Relaxed structures from a DFT study of Si on Zn's site in Zn2SnO4 (P4122)

They can include metastable forms and reference structures, such as a clean host or a free molecule. Learned potentials proposed many of the starting structures, and made any amorphous part.

A periodic cell (O64SiSn16Zn31, charge +2), relaxed in r2SCAN:
112
Lattice="6.133 6.133 -8.6148 6.133 -6.133 -8.6148 -6.133 6.133 -8.6148" pbc="T T T"
Zn 4.739 6.124 -23.655
O 6.049 4.587 -23.635
O 4.539 3.201 -21.613
O 4.565 6.081 -21.593
Zn 6.125 4.743 -21.52
O 7.702 3.202 -21.443
Zn 4.574 7.688 -20.436
Sn 7.568 3.067 -19.376
O 2.911 4.536 -19.448
O 6.193 4.566 -19.428
O 2.87 1.564 -19.271
O 6.188 1.561 -19.293
O 9.078 1.573 -19.291
O 2.922 7.71 -19.294
Zn 4.577 4.595 -18.301
O 7.76 0.044 -17.276
O 1.351 2.796 -17.282
O 7.779 2.935 -17.307
O 1.565 6.185 -17.288
O 1.577 9.086 -17.32
O 4.505 0.043 -17.186
O 1.312 0.242 -17.221
O 10.95 0.24 -17.241
Zn 6.133 1.336 -17.23
Sn 3.046 1.434 -17.215
Sn 9.221 1.435 -17.246
O 4.486 2.934 -17.155
O 4.56 6.197 -17.174
Sn 3.064 7.573 -17.22
Zn 1.553 4.609 -16.125
Zn 1.52 10.695 -16.135
O -0.012 1.559 -15.402
O 3.185 1.572 -15.171
O 6.075 1.562 -15.169
O 9.393 1.564 -15.19
O 3.201 7.708 -15.155
Zn 4.742 -0.007 -15.072
Sn -1.423 3.077 -15.075
Sn 4.694 3.066 -15.086
Zn -1.378 6.149 -15.072
Zn 4.756 6.143 -15.078
O -0.057 7.706 -15.135
Sn -1.438 9.195 -15.071
O 3.181 -1.573 -15.001
O 6.064 -1.563 -15.025
O 9.348 -1.556 -14.998
O 3.198 4.549 -14.997
O -0.061 4.562 -15.02
O 6.069 4.566 -15.035
Zn 1.578 1.559 -13.998
Zn 7.69 1.557 -14.012
Zn 1.56 7.69 -14
O 4.558 -2.932 -13.001
O 4.554 -0.061 -12.983
O -1.563 3.184 -13.027
O 4.562 3.201 -13.019
O -1.573 6.073 -12.971
O 4.584 6.077 -12.96
Sn 3.054 -1.437 -12.924
Zn 6.127 -1.363 -12.933
Sn 9.195 -1.438 -12.916
O 1.547 -0.056 -12.888
O 7.704 -0.059 -12.877
Sn 3.077 4.696 -12.925
Zn 6.139 4.741 -12.942
Zn 0.005 4.77 -12.915
O 1.578 6.073 -12.864
O 7.694 -2.949 -12.824
O 1.572 3.202 -12.846
O 7.725 3.202 -12.849
Zn 4.572 1.555 -11.846
Zn -1.56 7.689 -11.834
Zn 4.554 7.691 -11.847
O 2.932 -1.583 -10.851
Sn 7.555 -3.054 -10.778
O 6.191 -1.571 -10.828
Zn 1.374 0.009 -10.769
Zn 7.509 0.015 -10.775
Sn 1.442 3.062 -10.768
Sn 7.568 3.061 -10.776
O -3.218 4.577 -10.848
O 0.067 4.57 -10.824
O 2.949 4.56 -10.847
O 6.215 4.586 -10.828
Zn 1.388 6.126 -10.775
O 0.059 1.569 -10.714
O 2.93 1.575 -10.692
O 6.188 1.572 -10.711
O 6.144 -4.571 -10.445
Zn 4.578 -1.523 -9.723
Zn -1.554 4.545 -9.7
Zn 4.61 4.561 -9.714
O 1.57 0.064 -8.674
O 1.579 2.926 -8.702
Si 6.13 -4.666 -8.615
O 4.778 -3.334 -8.569
O 4.565 0.052 -8.559
Zn -0.001 1.377 -8.616
Sn 3.067 1.441 -8.627
Zn 6.132 1.381 -8.616
O -1.581 2.926 -8.532
O 4.555 2.952 -8.527
Zn 1.553 -1.537 -7.546
Zn 1.552 4.545 -7.533
O 3.209 1.577 -6.553
O -0.061 1.57 -6.518
Sn -1.444 3.062 -6.466
O 3.22 -1.598 -6.398
Zn 1.558 1.554 -5.412
Sn 3.068 -1.438 -4.315
O 1.565 -0.052 -4.255
Zn 1.391 -0.009 -2.193

A periodic cell (O64SiSn16Zn31, charge +2), relaxed in r2SCAN:
112
Lattice="6.133 6.133 -8.6148 6.133 -6.133 -8.6148 -6.133 6.133 -8.6148" pbc="T T T"
Zn 4.737 6.1 -23.69
O 6.075 4.58 -23.621
O 4.557 3.21 -21.614
O 4.58 6.071 -21.597
O 7.697 3.283 -21.474
Zn 6.104 4.736 -21.529
Zn 4.56 7.683 -20.454
O 2.931 4.557 -19.465
O 6.204 4.577 -19.453
Sn 7.581 3.066 -19.396
O 2.922 1.578 -19.277
O 6.204 1.563 -19.328
O 9.076 1.591 -19.297
O 2.924 7.71 -19.3
Zn 4.562 4.582 -18.305
O 1.519 0.069 -17.258
O 7.702 0.065 -17.279
O 1.533 2.917 -17.312
O 7.728 2.937 -17.317
O 1.569 6.192 -17.287
O 1.575 9.056 -17.314
O 10.712 0.066 -17.155
Sn 3.011 1.432 -17.21
Zn 6.116 1.384 -17.241
Sn 9.203 1.446 -17.216
O 4.569 6.188 -17.173
Zn 0.001 7.503 -17.228
Sn 3.068 7.569 -17.231
O 4.524 0.076 -17.13
O 4.489 2.9 -17.087
Zn 1.55 4.587 -16.166
Zn 1.549 10.688 -16.156
O 3.204 7.711 -15.158
Zn 4.843 -0.059 -15.096
O 6.034 1.563 -15.127
O 9.42 1.56 -15.137
Sn 4.701 3.083 -15.054
Zn -1.395 6.139 -15.078
Zn 4.772 6.14 -15.081
O -0.059 7.696 -15.122
Sn -1.43 9.196 -15.07
O 3.218 -1.555 -15.013
O 9.346 -1.576 -14.995
O 2.897 1.65 -15.025
Sn -1.395 3.073 -15.035
O 3.196 4.545 -14.991
O -0.038 4.571 -14.981
O 6.076 4.565 -15.017
O 0.166 1.614 -14.871
Si 1.571 1.577 -13.993
Zn 7.696 1.558 -13.99
Zn 1.561 7.697 -14.014
O 1.618 0.165 -13.123
O 4.54 -2.904 -13.015
Sn 3.075 -1.399 -12.959
O 4.566 -0.034 -13.016
O 1.652 2.905 -12.965
O -1.558 3.218 -12.984
O 4.542 3.199 -13.009
O -1.605 6.101 -12.973
O 4.562 6.079 -12.982
Zn 6.137 -1.387 -12.92
Sn 9.196 -1.434 -12.924
O 7.699 -0.058 -12.877
Sn 3.083 4.703 -12.943
Zn -0.061 4.845 -12.905
Zn 6.136 4.772 -12.919
O 1.563 6.037 -12.873
O 7.713 -2.923 -12.841
O 7.709 3.2 -12.84
Zn 4.581 1.555 -11.832
Zn -1.574 7.708 -11.832
O 2.898 -1.51 -10.895
O 0.075 4.528 -10.87
O 2.9 4.489 -10.909
O 6.199 -4.566 -10.76
Sn 7.568 -3.057 -10.78
O 6.182 -1.565 -10.829
Zn 7.507 0.005 -10.771
Sn 1.43 3.012 -10.784
Sn 7.564 3.068 -10.767
O -3.208 4.565 -10.848
O 6.187 4.572 -10.827
Zn 1.392 6.112 -10.754
Zn 1.382 -0.033 -10.657
O 0.072 1.515 -10.738
O 2.915 1.533 -10.685
O 6.188 1.567 -10.711
Zn 4.583 -1.55 -9.691
Zn -1.564 4.572 -9.694
Zn 4.581 4.56 -9.696
Zn 6.102 -4.757 -8.726
O 1.577 2.917 -8.721
O 4.562 0.049 -8.554
O 1.569 0.064 -8.622
Zn -0.002 1.383 -8.598
Sn 3.074 1.438 -8.603
O 4.624 -3.237 -8.485
O -1.567 2.928 -8.536
O 4.555 2.931 -8.53
Zn 1.582 4.549 -7.55
Zn 1.57 -1.559 -7.512
O -0.058 1.564 -6.51
O 3.21 1.582 -6.542
Sn -1.433 3.056 -6.464
O 3.224 -1.596 -6.373
O -0.028 4.534 -6.411
Zn 1.562 1.562 -5.387
Sn 3.053 -1.438 -4.306
O 1.564 -0.059 -4.263
Zn -1.552 1.577 -3.263
Zn 1.388 -0.002 -2.173

A periodic cell (O160SiSn40Zn79, charge +2), relaxed in r2SCAN:
280
Lattice="6.133 12.266 -8.6148 6.133 12.266 8.6148 12.266 -6.133 -8.6148" pbc="T T T"
Zn 17.004 6.095 -15.072
O 15.568 7.685 -15.122
O 18.559 7.747 -14.858
O 16.815 3.194 -13.012
O 16.843 6.059 -12.988
O 16.833 9.346 -12.976
Sn 15.322 4.684 -12.928
O 13.84 6.07 -12.876
Zn 18.329 10.974 -12.9
O 13.841 9.331 -12.836
Zn 16.82 7.667 -11.837
O 15.195 4.546 -10.862
O 18.473 10.638 -10.886
Zn 13.636 -0.004 -10.77
Sn 13.693 3.058 -10.77
O 12.324 4.562 -10.828
Zn 13.637 6.126 -10.77
Sn 19.825 9.131 -10.787
Sn 13.689 9.196 -10.763
O 12.314 10.703 -10.801
O 15.186 10.686 -10.85
Zn 19.77 12.244 -10.765
O 12.319 1.559 -10.71
O 15.191 1.569 -10.684
O 18.466 7.643 -10.74
O 12.322 7.695 -10.713
O 15.19 7.705 -10.689
O 18.452 13.806 -10.733
O 21.315 13.813 -10.703
Zn 10.703 4.574 -9.699
Zn 16.832 4.576 -9.703
Zn 10.694 10.71 -9.673
Zn 16.838 10.699 -9.704
Zn 12.236 -4.757 -8.726
O 13.831 0.053 -8.665
O 13.843 2.917 -8.698
O 13.836 6.183 -8.674
O 7.708 9.058 -8.698
O 13.848 9.05 -8.698
O 19.957 12.302 -8.698
O 19.967 15.175 -8.709
Zn 12.264 1.377 -8.61
Sn 15.332 1.43 -8.617
O 10.697 6.189 -8.56
O 16.841 6.186 -8.57
Zn 12.27 7.497 -8.613
Zn 18.393 7.511 -8.586
Sn 9.199 7.562 -8.619
Sn 15.335 7.556 -8.619
O 7.647 12.332 -8.64
O 13.8 12.329 -8.649
O 16.821 12.317 -8.579
Zn 18.387 13.638 -8.623
Zn 12.24 13.654 -8.618
Sn 15.315 13.694 -8.61
Sn 21.457 13.687 -8.628
O 10.698 0.047 -8.547
O 10.69 2.923 -8.528
O 10.687 9.062 -8.522
O 16.832 9.053 -8.544
O 10.642 12.344 -8.488
O 16.803 15.189 -8.54
Zn 13.808 -1.556 -7.552
Zn 7.688 4.569 -7.547
Zn 13.816 4.566 -7.543
Zn 7.679 10.686 -7.546
Zn 13.843 10.691 -7.546
Zn 19.951 10.696 -7.547
Zn 19.945 16.822 -7.548
O 15.474 7.707 -6.551
O 21.597 13.829 -6.558
Zn 10.859 0.003 -6.463
O 12.198 1.549 -6.502
O 9.329 1.575 -6.546
O 15.478 1.565 -6.543
Sn 10.827 3.06 -6.453
Zn 10.882 6.113 -6.465
Zn 17.014 6.13 -6.458
O 6.069 7.7 -6.519
O 9.328 7.713 -6.543
O 12.205 7.676 -6.509
O 18.335 7.698 -6.507
Sn 4.686 9.186 -6.47
Sn 10.836 9.172 -6.457
Sn 16.965 9.2 -6.465
Zn 10.971 12.195 -6.47
Zn 17.018 12.261 -6.466
O 12.141 13.823 -6.495
O 15.454 13.84 -6.545
O 18.331 13.827 -6.528
Sn 16.958 15.331 -6.469
Zn 17.026 18.403 -6.468
Sn 10.871 -3.065 -6.407
O 9.353 -1.601 -6.367
O 12.226 -1.569 -6.361
O 15.465 4.547 -6.379
O 9.331 4.552 -6.374
O 12.206 4.554 -6.401
O 6.067 10.702 -6.399
O 9.349 10.699 -6.398
O 12.234 10.653 -6.397
O 15.473 10.686 -6.377
O 18.34 10.698 -6.415
O 9.027 13.917 -6.416
Sn 10.834 15.356 -6.438
O 12.206 16.838 -6.41
O 15.467 16.824 -6.385
O 18.335 16.829 -6.416
O 21.598 16.81 -6.385
Zn 13.828 1.55 -5.397
Zn 7.683 1.564 -5.381
Zn 7.687 7.691 -5.396
Zn 13.831 7.679 -5.388
Si 7.707 13.836 -5.381
Zn 13.82 13.817 -5.377
Zn 19.95 13.814 -5.393
Zn 19.965 19.952 -5.381
O 7.752 12.422 -4.518
O 10.652 -0.034 -4.356
O 4.553 3.207 -4.389
O 10.676 3.213 -4.384
O 16.821 3.201 -4.394
O 4.564 6.072 -4.365
O 10.694 6.077 -4.359
O 16.825 6.064 -4.362
O 16.823 9.341 -4.394
O 10.671 9.351 -4.39
Sn 9.204 10.866 -4.352
O 10.703 12.219 -4.396
O 16.829 12.206 -4.363
O 10.674 15.455 -4.392
O 16.816 15.47 -4.4
O 10.704 18.336 -4.366
O 16.836 18.341 -4.371
Zn 6.117 -1.372 -4.295
Sn 9.172 -1.432 -4.302
O 13.824 -0.124 -4.27
Sn 9.188 4.707 -4.305
Sn 15.328 4.689 -4.307
Zn 6.127 4.761 -4.306
Zn 12.26 4.76 -4.304
O 7.691 9.428 -4.258
Sn 15.334 10.83 -4.303
Zn 6.098 10.852 -4.312
Zn 12.276 10.852 -4.295
Zn 18.395 10.892 -4.313
O 13.82 12.195 -4.255
O 19.962 12.203 -4.251
O 7.787 15.156 -4.348
Sn 9.222 16.965 -4.33
Zn 12.286 17.034 -4.307
Sn 15.335 16.967 -4.314
Zn 18.396 17.02 -4.313
O 13.838 18.346 -4.258
O 7.679 -0.056 -4.245
O 7.695 3.213 -4.215
O 13.845 3.185 -4.227
O 7.691 6.093 -4.244
O 13.833 6.068 -4.242
O 13.855 9.323 -4.209
O 19.98 9.336 -4.232
O 13.832 15.471 -4.234
O 19.971 15.461 -4.227
Zn 16.829 7.69 -3.259
Zn 4.563 1.562 -3.232
Zn 10.677 1.587 -3.215
Zn 4.565 7.68 -3.23
Zn 10.73 7.693 -3.235
Zn 10.715 13.804 -3.214
Zn 16.843 13.827 -3.239
Zn 10.715 19.965 -3.236
Zn 16.843 19.957 -3.237
O 6.201 10.724 -2.251
O 9.022 10.773 -2.295
O 9.029 16.734 -2.304
Sn 13.69 3.049 -2.163
O 2.924 4.544 -2.234
O 15.191 4.542 -2.23
O 6.173 4.569 -2.191
O 9.043 4.562 -2.232
O 12.326 4.559 -2.204
Zn 7.502 6.134 -2.15
Sn 7.573 9.208 -2.174
Sn 19.833 9.197 -2.172
O 12.328 10.689 -2.207
O 15.208 10.681 -2.223
O 18.457 10.689 -2.202
Zn 13.647 12.262 -2.151
Sn 13.698 15.329 -2.16
O 12.315 16.827 -2.221
O 15.188 16.82 -2.244
Zn 13.645 18.397 -2.155
Sn 13.698 21.463 -2.154
Zn 7.496 0.001 -2.143
O 6.163 1.572 -2.073
O 9.032 1.578 -2.062
Sn 7.548 3.071 -2.146
Zn 13.654 6.122 -2.145
O 6.198 7.719 -2.117
O 12.344 7.697 -2.089
O 18.46 7.692 -2.143
O 9.072 7.753 -2.089
Sn 13.72 9.195 -2.137
O 9.047 13.792 -2.074
O 12.323 13.827 -2.101
O 15.192 13.84 -2.076
O 12.324 19.963 -2.101
O 15.196 19.981 -2.071
O 2.917 1.569 -2.046
O 15.225 7.711 -2.039
Zn 7.507 12.233 -2.04
Zn 4.556 4.581 -1.077
Zn 10.7 4.579 -1.084
Zn 16.838 4.568 -1.079
Zn 10.707 10.72 -1.088
Zn 16.857 10.703 -1.063
Zn 10.709 16.83 -1.087
O 1.527 2.912 -0.08
O 7.677 2.924 -0.071
O 7.702 6.214 -0.063
O 7.723 9.091 -0.109
O 13.888 9.064 -0.06
O 13.837 12.324 -0.056
O 7.703 15.18 -0.107
O 13.84 15.191 -0.092
O 13.83 18.457 -0.058
Sn 3.001 1.427 0.02
O 10.7 6.202 0.043
O 13.856 6.193 -0.036
Zn 6.135 7.527 -0.008
Zn 12.275 7.501 -0.001
Sn 9.208 7.585 -0.012
Sn 15.347 7.566 0.025
O 7.698 12.327 -0.008
O 10.698 12.325 0.047
Zn 12.271 13.64 0.002
Sn 9.204 13.7 0.015
Sn 15.335 13.701 -0.006
O 10.69 18.447 0.033
Zn 12.262 19.768 -0.007
O 4.57 6.189 0.058
O 16.864 6.196 0.097
O 16.909 9.019 0.15
O 4.559 9.06 0.074
O 10.697 9.076 0.071
O 10.677 15.196 0.076
O 10.679 21.322 0.079
O 4.465 2.902 0.151
Zn 7.7 4.589 1.066
Zn 7.695 10.697 1.112
Zn 13.83 10.725 1.089
Zn 4.778 6.155 2.15
O 6.086 7.713 2.09
O 9.35 7.72 2.059
O 12.228 7.703 2.089
Sn 4.698 9.204 2.149
Sn 10.847 9.203 2.149
O 9.343 13.847 2.075
O 12.205 13.835 2.094
Zn 10.884 18.392 2.145
O 3.191 4.541 2.239
O 6.069 10.701 2.212
O 9.349 10.687 2.241
O 12.215 10.706 2.213
Zn 10.892 12.268 2.159
Sn 10.835 15.336 2.154
O 9.335 16.819 2.228
O 12.206 16.836 2.205
Zn 7.705 7.694 3.223
Zn 7.694 13.817 3.225
O 10.695 9.34 4.222
Sn 9.202 10.828 4.31
Zn 6.13 10.888 4.307
O 10.692 12.211 4.26
Sn 9.197 16.965 4.3
O 7.714 9.338 4.394
O 7.701 12.201 4.355
O 6.191 10.701 6.415
O 9.056 10.699 6.39
Zn 7.514 12.256 6.437

A periodic cell (O64SiSn16Zn31, charge +2), relaxed in HSE06:
112
Lattice="6.133 6.133 -8.6148 6.133 -6.133 -8.6148 -6.133 6.133 -8.6148" pbc="T T T"
Zn 4.727 6.097 -23.693
O 6.057 4.57 -23.628
O 4.547 3.207 -21.623
O 4.57 6.058 -21.598
O 7.701 3.286 -21.466
Zn 6.097 4.728 -21.533
Zn 4.565 7.677 -20.455
O 2.933 4.546 -19.476
O 6.215 4.571 -19.45
Sn 7.587 3.071 -19.396
O 2.921 1.585 -19.266
O 6.216 1.577 -19.333
O 9.075 1.606 -19.287
O 2.928 7.719 -19.29
Zn 4.562 4.588 -18.304
O 1.524 0.082 -17.264
O 7.711 0.081 -17.279
O 1.539 2.918 -17.323
O 7.738 2.944 -17.323
O 1.574 6.202 -17.282
O 1.585 9.063 -17.321
O 10.704 0.08 -17.162
Sn 3.006 1.435 -17.21
Zn 6.116 1.391 -17.243
Sn 9.204 1.453 -17.217
O 4.562 6.201 -17.175
Zn 0.005 7.514 -17.228
Sn 3.066 7.571 -17.232
O 4.517 0.089 -17.129
O 4.478 2.899 -17.076
Zn 1.546 4.586 -16.165
Zn 1.544 10.7 -16.156
O 3.199 7.719 -15.167
Zn 4.836 -0.062 -15.094
O 6.021 1.568 -15.123
O 9.421 1.569 -15.148
Sn 4.699 3.084 -15.054
Zn -1.399 6.138 -15.078
Zn 4.766 6.142 -15.082
O -0.073 7.704 -15.118
Sn -1.438 9.195 -15.071
O 3.215 -1.567 -15.002
O 9.341 -1.587 -14.988
O 2.896 1.655 -15.035
Sn -1.398 3.073 -15.033
O 3.198 4.537 -14.98
O -0.051 4.562 -14.985
O 6.062 4.558 -15.018
O 0.159 1.621 -14.861
Si 1.575 1.574 -14.001
Zn 7.694 1.555 -13.982
Zn 1.555 7.693 -14.016
O 1.623 0.163 -13.133
O 4.529 -2.908 -13.021
Sn 3.071 -1.398 -12.963
O 4.563 -0.052 -13.011
O 1.656 2.893 -12.964
O -1.566 3.214 -12.993
O 4.539 3.198 -13.017
O -1.607 6.09 -12.968
O 4.556 6.064 -12.98
Zn 6.139 -1.398 -12.919
Sn 9.195 -1.439 -12.927
O 7.705 -0.072 -12.879
Sn 3.084 4.699 -12.944
Zn -0.062 4.837 -12.903
Zn 6.142 4.768 -12.915
O 1.569 6.021 -12.875
O 7.722 -2.926 -12.833
O 7.719 3.199 -12.832
Zn 4.588 1.546 -11.832
Zn -1.575 7.706 -11.831
O 2.897 -1.512 -10.906
O 0.091 4.518 -10.867
O 2.897 4.479 -10.923
O -3.206 4.557 -10.857
O 6.211 -4.559 -10.769
Sn 7.577 -3.059 -10.781
O 6.2 -1.574 -10.825
Zn 7.516 0.004 -10.77
Sn 1.435 3.005 -10.788
Sn 7.571 3.067 -10.766
O 6.202 4.563 -10.823
Zn 1.393 6.116 -10.754
O 0.082 1.524 -10.733
O 2.919 1.54 -10.674
O 6.204 1.574 -10.715
Zn 1.384 -0.031 -10.646
Zn 4.594 -1.54 -9.691
Zn -1.562 4.571 -9.692
Zn 4.589 4.562 -9.694
Zn 6.101 -4.752 -8.74
O 1.584 2.923 -8.729
O 1.575 0.077 -8.616
O 4.559 0.065 -8.557
Zn -0.002 1.393 -8.591
Sn 3.074 1.444 -8.602
O 4.622 -3.236 -8.477
O -1.577 2.928 -8.527
O 4.547 2.934 -8.523
Zn 1.57 -1.552 -7.505
Zn 1.573 4.559 -7.549
O 3.209 1.588 -6.551
O -0.073 1.573 -6.502
Sn -1.442 3.057 -6.464
O 3.227 -1.605 -6.36
O -0.046 4.526 -6.414
Zn 1.559 1.558 -5.384
Sn 3.057 -1.442 -4.304
O 1.574 -0.072 -4.266
Zn -1.552 1.57 -3.262
Zn 1.395 -0.002 -2.179

A periodic cell (O64SiSn16Zn31, charge +1, net moment 1 μB), relaxed in HSE06:
112
Lattice="6.133 6.133 -8.6148 6.133 -6.133 -8.6148 -6.133 6.133 -8.6148" pbc="T T T"
Zn 4.729 6.102 -23.695
O 6.059 4.572 -23.626
O 4.548 3.208 -21.624
O 4.573 6.058 -21.599
O 7.702 3.284 -21.466
Zn 6.102 4.729 -21.532
Zn 4.567 7.677 -20.456
O 2.934 4.547 -19.476
O 6.213 4.571 -19.451
Sn 7.585 3.067 -19.396
O 2.921 1.583 -19.267
O 6.212 1.573 -19.332
O 9.076 1.601 -19.289
O 2.929 7.718 -19.291
Zn 4.562 4.585 -18.302
O 1.519 0.08 -17.266
O 7.706 0.078 -17.281
O 1.536 2.92 -17.321
O 7.734 2.944 -17.323
O 1.572 6.203 -17.284
O 1.585 9.062 -17.321
O 10.704 0.079 -17.161
Sn 3.002 1.434 -17.209
Zn 6.116 1.393 -17.245
Sn 9.201 1.451 -17.217
O 4.565 6.201 -17.174
Zn 0.004 7.516 -17.227
Sn 3.067 7.571 -17.232
O 4.518 0.089 -17.129
O 4.479 2.9 -17.076
Zn 1.547 4.588 -16.165
Zn 1.544 10.7 -16.157
O 3.199 7.719 -15.167
Zn 4.837 -0.059 -15.095
O 6.025 1.568 -15.125
O 9.418 1.569 -15.147
Zn -1.399 6.137 -15.079
Zn 4.765 6.141 -15.082
O -0.072 7.703 -15.12
Sn -1.439 9.195 -15.071
O 3.214 -1.565 -15.004
O 9.342 -1.586 -14.988
O 2.892 1.655 -15.036
Sn -1.396 3.072 -15.035
Sn 4.701 3.087 -15.05
O 3.198 4.54 -14.984
O -0.049 4.566 -14.983
O 6.066 4.561 -15.017
O 0.158 1.622 -14.862
Si 1.573 1.571 -13.998
Zn 7.696 1.555 -13.985
Zn 1.556 7.695 -14.013
O 1.623 0.159 -13.13
O 4.529 -2.906 -13.021
Sn 3.072 -1.396 -12.963
O 4.566 -0.05 -13.013
O 1.656 2.891 -12.961
O -1.565 3.214 -12.992
O 4.542 3.198 -13.012
O -1.606 6.091 -12.97
O 4.559 6.067 -12.982
Zn 6.138 -1.399 -12.919
Sn 9.195 -1.438 -12.926
O 7.703 -0.072 -12.877
Sn 3.087 4.699 -12.948
Zn -0.06 4.837 -12.902
Zn 6.141 4.766 -12.915
O 1.569 6.024 -12.874
O 7.721 -2.926 -12.833
O 7.719 3.199 -12.832
Zn 4.588 1.546 -11.833
Zn -1.575 7.706 -11.831
O 2.898 -1.515 -10.904
O 0.09 4.519 -10.867
O 2.899 4.478 -10.923
O -3.204 4.556 -10.857
O 6.21 -4.56 -10.769
Sn 7.578 -3.06 -10.779
O 6.199 -1.573 -10.826
Zn 7.516 0.004 -10.77
Sn 1.434 3.002 -10.788
Sn 7.571 3.067 -10.766
O 6.201 4.565 -10.824
Zn 1.394 6.115 -10.753
O 0.08 1.519 -10.731
O 2.92 1.537 -10.675
O 6.204 1.572 -10.713
Zn 1.384 -0.036 -10.645
Zn 4.591 -1.543 -9.691
Zn -1.561 4.573 -9.691
Zn 4.585 4.563 -9.695
Zn 6.097 -4.75 -8.74
O 1.584 2.922 -8.73
O 1.574 0.077 -8.616
O 4.56 0.065 -8.556
Zn -0.001 1.396 -8.591
Sn 3.074 1.445 -8.603
O 4.618 -3.235 -8.48
O -1.577 2.929 -8.527
O 4.547 2.934 -8.522
Zn 1.574 4.559 -7.551
Zn 1.572 -1.555 -7.507
O 3.207 1.589 -6.551
O -0.073 1.573 -6.504
Sn -1.443 3.058 -6.462
O 3.227 -1.603 -6.361
O -0.043 4.527 -6.413
Zn 1.558 1.558 -5.384
Sn 3.058 -1.443 -4.306
O 1.573 -0.072 -4.265
Zn -1.555 1.571 -3.262
Zn 1.397 -0.001 -2.177

A periodic cell (O64SiSn16Zn31, charge +2), relaxed in DD-RSH-CAM:
112
Lattice="6.133 6.133 -8.6148 6.133 -6.133 -8.6148 -6.133 6.133 -8.6148" pbc="T T T"
Zn 4.711 6.093 -23.69
O 6.038 4.562 -23.63
O 4.537 3.206 -21.635
O 4.563 6.037 -21.595
O 7.709 3.295 -21.454
Zn 6.093 4.71 -21.535
Zn 4.575 7.669 -20.456
O 2.934 4.538 -19.488
Sn 7.593 3.072 -19.395
O 6.231 4.566 -19.447
O 2.923 1.594 -19.256
O 6.233 1.582 -19.332
O 9.077 1.617 -19.277
O 2.929 7.726 -19.279
Zn 4.564 4.601 -18.304
O 1.528 0.098 -17.268
O 7.716 0.099 -17.279
O 1.547 2.921 -17.337
O 7.751 2.943 -17.335
O 1.58 6.221 -17.28
O 1.593 9.062 -17.333
O 10.701 0.097 -17.163
Sn 2.999 1.444 -17.208
Zn 6.114 1.401 -17.241
Sn 9.206 1.459 -17.217
O 4.556 6.221 -17.175
Zn 0.005 7.526 -17.228
Sn 3.064 7.581 -17.233
O 4.506 0.109 -17.127
O 4.463 2.896 -17.059
Zn 1.542 4.592 -16.164
Zn 1.536 10.708 -16.158
O 9.429 1.575 -15.158
O 3.198 7.729 -15.178
Zn 4.823 -0.063 -15.092
O 5.999 1.575 -15.12
Sn 4.691 3.09 -15.052
Zn -1.412 6.136 -15.079
Zn 4.755 6.144 -15.082
O -0.091 7.71 -15.117
Sn -1.449 9.193 -15.07
O 3.213 -1.576 -14.993
O 9.34 -1.596 -14.976
O 2.883 1.665 -15.043
Sn -1.401 3.073 -15.03
O 3.2 4.532 -14.969
O -0.069 4.56 -14.99
O 6.048 4.554 -15.02
O 0.154 1.634 -14.846
Zn 7.687 1.548 -13.976
Si 1.574 1.573 -13.999
Zn 1.548 7.687 -14.019
O 1.633 0.157 -13.147
O 4.518 -2.905 -13.033
Sn 3.071 -1.399 -12.967
O 4.56 -0.069 -13.007
O 1.664 2.881 -12.954
O -1.576 3.213 -13.004
O 4.532 3.2 -13.029
O 4.553 6.048 -12.978
O -1.611 6.069 -12.967
Zn 6.137 -1.411 -12.918
Sn 9.193 -1.449 -12.927
O 7.71 -0.091 -12.88
Sn 3.089 4.69 -12.946
Zn -0.063 4.823 -12.906
Zn 6.144 4.755 -12.916
O 1.575 5.999 -12.878
O 7.729 -2.926 -12.82
O 7.729 3.197 -12.82
Zn 4.592 1.541 -11.835
Zn -1.569 7.698 -11.834
O 2.893 -1.518 -10.921
O -3.203 4.544 -10.87
O 0.109 4.507 -10.869
O 2.896 4.463 -10.939
O 6.229 -4.553 -10.771
Sn 7.587 -3.06 -10.78
O 6.217 -1.581 -10.822
Zn 7.527 0.005 -10.769
Sn 1.445 2.999 -10.788
Sn 7.582 3.064 -10.765
O 6.221 4.556 -10.822
Zn 1.402 6.114 -10.756
O 0.098 1.528 -10.731
O 2.921 1.548 -10.662
O 6.221 1.58 -10.717
Zn 1.394 -0.032 -10.635
Zn 4.603 -1.531 -9.69
Zn -1.56 4.574 -9.691
Zn 4.601 4.565 -9.691
Zn 6.101 -4.74 -8.749
O 1.595 2.922 -8.741
O 1.58 0.096 -8.613
O 4.553 0.084 -8.56
Zn -0.002 1.41 -8.589
Sn 3.073 1.453 -8.603
O 4.616 -3.24 -8.462
O -1.589 2.929 -8.514
O 4.538 2.934 -8.51
Zn 1.566 4.564 -7.55
Zn 1.567 -1.546 -7.506
O 3.208 1.596 -6.563
O -0.092 1.582 -6.501
Sn -1.453 3.059 -6.462
O 3.227 -1.615 -6.351
O -0.063 4.521 -6.416
Zn 1.552 1.551 -5.383
Sn 3.059 -1.453 -4.307
O 1.582 -0.092 -4.267
Zn -1.545 1.567 -3.265
Zn 1.411 -0.002 -2.18
